Relaxed crystal structures

CuH (F-43m), relaxed in HSE06+D3:
{"group": "F-43m", "cell": {"a": 3.933}, "sites": [["Cu", "4a", 0, 0, 0], ["H", "4c", 0.25, 0.25, 0.25]]}

TcN (F-43m), relaxed in HSE06+D3:
{"group": "F-43m", "cell": {"a": 4.496}, "sites": [["Tc", "4a", 0, 0, 0], ["N", "4c", 0.25, 0.25, 0.25]]}

SnC (F-43m), relaxed in HSE06+D3:
{"group": "F-43m", "cell": {"a": 4.985}, "sites": [["Sn", "4a", 0, 0, 0], ["C", "4c", 0.25, 0.25, 0.25]]}
